Relaxed structures: R-3m PtCoO2(01-12) on P63cm YInO3(11-20)

8 cells of PtCoO2(01-12) on 1 of YInO3(11-20), with [2-1-10] along [1-100]; the film is strained by −0.4% and −3.5% in the plane and +1.6% along its normal. The learned potential PET-MAD placed the film on the substrate, for up to three pairs of terminations. DFT then relaxed up to 6 Å on each side of the interface, with the rest of the substrate held and the rest of the film rigid, and the same atoms of each slab alone.

The interface (40 Co, 36 In, 188 O, 40 Pt and 36 Y atoms), relaxed in r2SCAN+rVV10:
340
Lattice="10.8692 0 0 0 12.2627 0 0 0 43.2" pbc="T T F"
O 0.003 7.452 6.563
O 3.74 7.335 6.744
O 7.136 7.335 6.744
O 3.496 11.364 6.707
O 7.379 11.364 6.709
In 3.625 9.353 6.822
In 7.252 9.353 6.824
In 0.004 9.472 6.819
O 0.003 11.475 6.855
O 1.821 2.717 7.741
O 9.054 2.717 7.742
Y 1.85 0.365 7.822
Y 9.022 0.365 7.822
O 5.437 3.824 7.774
Y 5.437 6.116 7.79
Y 1.78 6.651 7.826
Y 9.096 6.65 7.826
O 1.811 9.063 7.868
O 9.068 9.062 7.87
O 5.437 9.694 7.874
Y 5.437 12.053 7.874
O 0.003 5.353 8.539
In 0.002 3.209 8.637
In 3.622 3.263 8.644
In 7.251 3.264 8.644
O 3.848 1.115 8.691
O 7.023 1.116 8.69
O 3.39 5.392 8.822
O 7.483 5.391 8.822
O 0.002 1.055 8.958
O 5.436 7.247 9.679
O 2.003 11.483 9.767
O 8.869 11.484 9.766
O 1.633 7.303 9.95
In 5.436 9.348 9.93
In 1.818 9.414 9.92
In 9.053 9.413 9.92
O 9.24 7.302 9.95
O 5.437 11.43 10.058
O 3.622 2.941 10.833
O 7.247 2.941 10.833
O 0 3.621 10.823
Y 3.629 0.442 10.883
Y 7.241 0.442 10.882
Y 0.001 6.011 10.878
Y 3.612 6.46 10.88
Y 7.259 6.46 10.88
O 3.62 9.001 10.901
O 7.253 9 10.901
O 0.001 9.809 10.898
Y 0.001 12.229 10.886
O 5.435 5.332 11.738
O 1.661 1.151 11.834
O 9.208 1.151 11.834
In 1.812 3.252 11.921
In 5.435 3.252 11.921
In 9.057 3.252 11.921
O 1.97 5.332 12.013
O 8.899 5.332 12.013
O 5.435 1.151 12.095
O 0 7.282 12.793
O 3.464 11.463 12.875
O 7.405 11.463 12.875
In 0 9.383 12.967
In 3.623 9.383 12.967
In 7.246 9.383 12.967
O 3.774 7.282 13.054
O 7.096 7.282 13.054
O 0 11.463 13.15
Y 1.812 0.374 14.013
Y 9.058 0.374 14.013
O 1.812 2.905 14.013
O 9.058 2.905 14.013
O 5.435 3.648 14.013
Y 5.435 6.07 14.013
Y 1.812 6.505 14.013
Y 9.058 6.505 14.013
O 1.812 9.037 14.013
O 9.058 9.037 14.013
O 5.435 9.779 14.013
Y 5.435 12.201 14.013
O 0 5.332 14.875
O 3.774 1.151 14.972
O 7.096 1.151 14.972
In 0 3.252 15.059
In 3.623 3.252 15.059
In 7.246 3.252 15.059
O 0 1.151 15.233
O 3.464 5.332 15.15
O 7.405 5.332 15.15
O 5.435 7.282 15.931
O 1.97 11.463 16.013
O 8.899 11.463 16.013
In 1.812 9.383 16.105
In 5.435 9.383 16.105
In 9.057 9.383 16.105
O 1.661 7.282 16.192
O 9.208 7.282 16.192
O 5.435 11.463 16.288
Y 3.623 0.374 17.151
Y 7.246 0.374 17.151
O 3.623 2.905 17.151
O 7.246 2.905 17.151
O 0 3.648 17.151
Y 0 6.07 17.151
Y 3.623 6.505 17.151
Y 7.246 6.505 17.151
O 3.623 9.037 17.151
O 7.246 9.037 17.151
O 0 9.779 17.151
Y 0 12.201 17.151
O 5.435 5.332 18.013
O 1.661 1.151 18.109
O 9.208 1.151 18.109
In 1.812 3.252 18.196
In 5.435 3.252 18.196
In 9.057 3.252 18.196
O 1.97 5.332 18.288
O 8.899 5.332 18.288
O 5.435 1.151 18.37
O 0 7.282 19.068
In 0 9.383 19.242
In 3.623 9.383 19.242
In 7.246 9.383 19.242
O 3.464 11.463 19.151
O 7.405 11.463 19.151
O 3.764 7.269 19.328
O 7.105 7.269 19.327
O 0.001 11.448 19.397
Y 1.844 0.384 20.244
Y 9.027 0.385 20.243
Y 5.436 12.152 20.195
O 1.817 2.981 20.297
O 9.057 2.98 20.296
O 5.436 3.72 20.262
Y 5.436 6.118 20.313
Y 1.821 6.533 20.294
Y 9.05 6.534 20.293
O 1.812 9.006 20.335
O 9.057 9.007 20.334
O 5.435 9.702 20.293
O 3.797 1.191 21.159
O 7.075 1.192 21.158
O 0 5.379 21.192
O 0.002 1.157 21.3
In 0.003 3.268 21.346
In 3.653 3.283 21.303
In 7.221 3.284 21.301
O 3.466 5.366 21.531
O 7.407 5.366 21.529
O 5.438 7.286 22.243
O 2.078 11.456 22.2
O 8.797 11.457 22.199
O 5.437 11.522 22.287
O 1.62 7.267 22.544
O 9.254 7.269 22.539
In 1.8 9.404 22.49
In 9.073 9.406 22.489
In 5.437 9.452 22.521
Y 0.003 0.023 23.16
Y 3.675 0.345 23.257
Y 7.202 0.347 23.258
O 3.885 2.816 23.359
O 6.998 2.819 23.357
O 0.007 3.836 23.42
Y -0.001 6.123 23.355
O 0.002 9.975 23.408
Y 3.644 6.71 23.465
Y 7.234 6.71 23.463
O 3.618 9.019 23.459
O 7.257 9.018 23.459
O 1.693 1.321 23.683
O 9.184 1.32 23.685
In 1.943 3.234 24.289
In 8.937 3.234 24.292
In 5.442 3.511 24.498
O 5.446 5.544 24.54
O 2.325 5.261 24.677
O 8.573 5.267 24.671
O 5.446 11.767 24.68
O 4.029 7.113 25.895
O 6.875 7.112 25.893
O 4.006 0.956 26.05
O 6.901 0.955 26.046
O 1.3 7.1 26.021
O 9.609 7.099 26.018
O 1.338 0.901 26.27
O 9.573 0.901 26.267
Co 5.452 5.999 26.41
Co 2.671 5.934 26.46
Co 8.235 5.935 26.457
Co 5.453 12.122 26.458
Pt 4.071 8.959 26.61
Pt 6.837 8.959 26.608
Pt 4.059 2.826 26.679
Pt 6.848 2.826 26.674
Co 0.02 5.995 26.662
Pt 1.368 8.941 26.682
Pt 9.541 8.941 26.68
Co 2.73 12.095 26.695
Co 8.179 12.096 26.692
Pt 1.35 2.792 26.805
Pt 9.559 2.793 26.802
Co 0.02 12.071 26.777
O 4.083 4.797 27.076
O 6.824 4.797 27.073
O 4.12 10.898 27.123
O 6.789 10.899 27.121
O 1.367 4.76 27.185
O 9.541 4.76 27.183
O 1.394 10.861 27.223
O 9.515 10.861 27.222
O 5.454 6.437 28.328
O 5.455 0.294 28.423
O 2.742 6.431 28.367
O 8.166 6.431 28.365
O 2.75 0.277 28.493
O 8.16 0.278 28.49
O 0.019 6.421 28.471
O 0.02 0.266 28.557
Co 4.104 5.286 28.917
Co 6.804 5.286 28.916
Pt 2.758 2.192 29.045
Pt 5.455 2.188 29.029
Pt 8.15 2.192 29.042
Co 1.394 5.274 28.981
Co 9.514 5.274 28.98
Pt 0.019 8.314 29.031
Pt 2.751 8.311 29
Pt 5.455 8.318 28.962
Pt 8.158 8.311 28.999
Co 1.394 11.368 29.03
Co 4.119 11.385 28.969
Co 6.791 11.385 28.968
Co 9.515 11.368 29.029
Pt 0.019 2.184 29.092
O 5.454 4.119 29.534
O 8.154 4.112 29.55
O 5.455 10.221 29.548
O 0.019 4.11 29.571
O 2.755 4.113 29.551
O 0.02 10.217 29.577
O 2.758 10.218 29.564
O 8.152 10.217 29.564
O 1.382 5.773 30.825
O 4.098 5.774 30.8
O 6.811 5.774 30.8
O 9.527 5.773 30.824
O 1.381 11.9 30.844
O 4.098 11.901 30.819
O 6.811 11.901 30.819
O 9.528 11.9 30.844
Pt 1.379 1.548 31.38
Pt 4.096 1.548 31.38
Pt 6.813 1.548 31.38
Pt 9.53 1.548 31.38
Co 0.02 4.612 31.382
Co 2.737 4.612 31.382
Co 5.455 4.612 31.382
Co 8.172 4.612 31.382
Pt 1.379 7.679 31.38
Pt 4.096 7.679 31.38
Pt 6.813 7.679 31.38
Pt 9.53 7.679 31.38
Co 0.02 10.743 31.382
Co 2.737 10.743 31.382
Co 5.455 10.743 31.382
Co 8.172 10.743 31.382
O 1.379 3.456 31.94
O 4.096 3.456 31.94
O 6.814 3.456 31.94
O 9.531 3.456 31.94
O 1.379 9.587 31.94
O 4.096 9.587 31.94
O 6.814 9.587 31.94
O 9.531 9.587 31.94
O 0.02 5.126 33.193
O 2.737 5.126 33.193
O 5.455 5.126 33.193
O 8.172 5.126 33.193
O 0.02 11.258 33.193
O 2.737 11.258 33.193
O 5.455 11.258 33.193
O 8.172 11.258 33.193
Pt 0.019 0.911 33.72
Pt 2.736 0.911 33.72
Pt 5.454 0.911 33.72
Pt 8.171 0.911 33.72
Pt 0.019 7.042 33.72
Pt 2.736 7.042 33.72
Pt 5.454 7.042 33.72
Pt 8.171 7.042 33.72
Co 1.378 3.98 33.77
Co 4.095 3.98 33.77
Co 6.812 3.98 33.77
Co 9.53 3.98 33.77
Co 1.378 10.111 33.77
Co 4.095 10.111 33.77
Co 6.812 10.111 33.77
Co 9.53 10.111 33.77
O 0.02 2.824 34.311
O 2.737 2.824 34.311
O 5.454 2.824 34.311
O 8.172 2.824 34.311
O 0.02 8.955 34.311
O 2.737 8.955 34.311
O 5.454 8.955 34.311
O 8.172 8.955 34.311
O 1.377 4.483 35.611
O 4.095 4.483 35.611
O 6.812 4.483 35.611
O 9.529 4.483 35.611
O 1.377 10.614 35.611
O 4.095 10.614 35.611
O 6.812 10.614 35.611
O 9.529 10.614 35.611
Pt 1.377 0.295 36.073
Pt 4.095 0.295 36.073
Pt 6.812 0.295 36.073
Pt 9.529 0.295 36.073
Co 0.019 3.245 36.118
Co 2.736 3.245 36.118
Co 5.453 3.245 36.118
Co 8.17 3.245 36.118
Pt 1.377 6.427 36.073
Pt 4.095 6.427 36.073
Pt 6.812 6.427 36.073
Pt 9.529 6.427 36.073
Co 0.019 9.376 36.118
Co 2.736 9.376 36.118
Co 5.453 9.376 36.118
Co 8.17 9.376 36.118
O 1.377 2.159 36.669
O 4.094 2.159 36.669
O 6.811 2.159 36.669
O 9.529 2.159 36.669
O 1.377 8.29 36.669
O 4.094 8.29 36.669
O 6.811 8.29 36.669
O 9.529 8.29 36.669

The strained slab of R-3m PtCoO2(01-12) alone (40 Co, 80 O and 40 Pt atoms), relaxed in r2SCAN+rVV10:
160
Lattice="10.8692 0 0 0 12.2627 0 0 0 24" pbc="T T F"
O 1.383 0.959 6.699
O 4.1 0.959 6.699
O 6.817 0.959 6.699
O 9.535 0.959 6.699
O 1.383 7.091 6.699
O 4.1 7.091 6.699
O 6.818 7.091 6.699
O 9.535 7.091 6.699
Pt 1.383 2.83 7.287
Pt 4.1 2.83 7.288
Pt 6.818 2.83 7.287
Pt 9.535 2.83 7.287
Co 0.024 6.013 7.252
Co 2.742 6.013 7.252
Co 5.459 6.013 7.252
Co 8.176 6.013 7.252
Pt 1.383 8.961 7.287
Pt 4.1 8.961 7.287
Pt 6.818 8.961 7.287
Pt 9.535 8.961 7.287
Co 0.024 12.144 7.252
Co 2.742 12.144 7.252
Co 5.459 12.144 7.252
Co 8.176 12.144 7.252
O 1.383 4.78 7.767
O 4.1 4.78 7.768
O 6.817 4.78 7.767
O 9.535 4.78 7.768
O 1.383 10.911 7.768
O 4.1 10.911 7.767
O 6.818 10.911 7.768
O 9.535 10.911 7.767
O 0.024 0.296 9.069
O 2.742 0.296 9.069
O 5.458 0.296 9.069
O 8.177 0.296 9.069
O 0.025 6.427 9.069
O 2.741 6.427 9.069
O 5.46 6.427 9.069
O 8.176 6.427 9.069
Pt 0.024 2.197 9.633
Pt 2.742 2.197 9.633
Pt 5.459 2.197 9.633
Pt 8.176 2.197 9.633
Co 1.383 5.263 9.599
Co 4.1 5.264 9.599
Co 6.818 5.263 9.599
Co 9.535 5.264 9.599
Pt 0.024 8.329 9.633
Pt 2.742 8.329 9.633
Pt 5.459 8.329 9.633
Pt 8.176 8.329 9.633
Co 1.383 11.395 9.599
Co 4.1 11.394 9.599
Co 6.818 11.395 9.599
Co 9.535 11.394 9.599
O 0.024 4.104 10.174
O 2.742 4.104 10.174
O 5.458 4.104 10.174
O 8.177 4.104 10.174
O 0.025 10.235 10.174
O 2.741 10.235 10.174
O 5.46 10.235 10.174
O 8.176 10.235 10.174
O 1.383 5.774 11.442
O 4.1 5.774 11.442
O 6.818 5.774 11.442
O 9.535 5.774 11.442
O 1.383 11.905 11.442
O 4.1 11.905 11.442
O 6.818 11.905 11.442
O 9.535 11.905 11.442
Pt 1.383 1.55 12
Pt 4.1 1.55 12
Pt 6.817 1.55 12
Pt 9.535 1.55 12
Co 0.024 4.615 12.001
Co 2.742 4.615 12.001
Co 5.459 4.615 12.001
Co 8.176 4.615 12.001
Pt 1.383 7.682 12
Pt 4.1 7.682 12
Pt 6.817 7.682 12
Pt 9.535 7.682 12
Co 0.024 10.746 12.001
Co 2.742 10.746 12.001
Co 5.459 10.746 12.001
Co 8.176 10.746 12.001
O 1.383 3.459 12.559
O 4.101 3.459 12.559
O 6.818 3.459 12.559
O 9.535 3.459 12.559
O 1.383 9.59 12.559
O 4.101 9.59 12.559
O 6.818 9.59 12.559
O 9.535 9.59 12.559
O 0.024 5.129 13.813
O 2.742 5.129 13.813
O 5.459 5.129 13.813
O 8.176 5.129 13.813
O 0.024 11.261 13.813
O 2.742 11.261 13.813
O 5.459 11.261 13.813
O 8.176 11.261 13.813
Pt 0.023 0.914 14.339
Pt 2.741 0.914 14.339
Pt 5.458 0.914 14.339
Pt 8.175 0.914 14.339
Pt 0.023 7.045 14.339
Pt 2.741 7.045 14.339
Pt 5.458 7.045 14.339
Pt 8.175 7.045 14.339
Co 1.382 3.983 14.389
Co 4.1 3.983 14.389
Co 6.817 3.983 14.389
Co 9.534 3.983 14.389
Co 1.382 10.114 14.389
Co 4.1 10.114 14.389
Co 6.817 10.114 14.389
Co 9.534 10.114 14.389
O 0.024 2.827 14.931
O 2.742 2.827 14.931
O 5.459 2.827 14.931
O 8.176 2.827 14.931
O 0.024 8.958 14.931
O 2.742 8.958 14.931
O 5.459 8.958 14.931
O 8.176 8.958 14.931
O 1.382 4.486 16.23
O 4.099 4.486 16.23
O 6.816 4.486 16.23
O 9.534 4.486 16.23
O 1.382 10.617 16.23
O 4.099 10.617 16.23
O 6.816 10.617 16.23
O 9.534 10.617 16.23
Pt 1.382 0.298 16.692
Pt 4.099 0.298 16.692
Pt 6.816 0.298 16.692
Pt 9.534 0.298 16.692
Co 0.023 3.247 16.737
Co 2.74 3.247 16.737
Co 5.457 3.247 16.737
Co 8.175 3.247 16.737
Pt 1.382 6.429 16.692
Pt 4.099 6.429 16.692
Pt 6.816 6.429 16.692
Pt 9.534 6.429 16.692
Co 0.023 9.379 16.737
Co 2.74 9.379 16.737
Co 5.457 9.379 16.737
Co 8.175 9.379 16.737
O 1.381 2.162 17.289
O 4.098 2.162 17.289
O 6.816 2.162 17.289
O 9.533 2.162 17.289
O 1.381 8.293 17.289
O 4.098 8.293 17.289
O 6.816 8.293 17.289
O 9.533 8.293 17.289
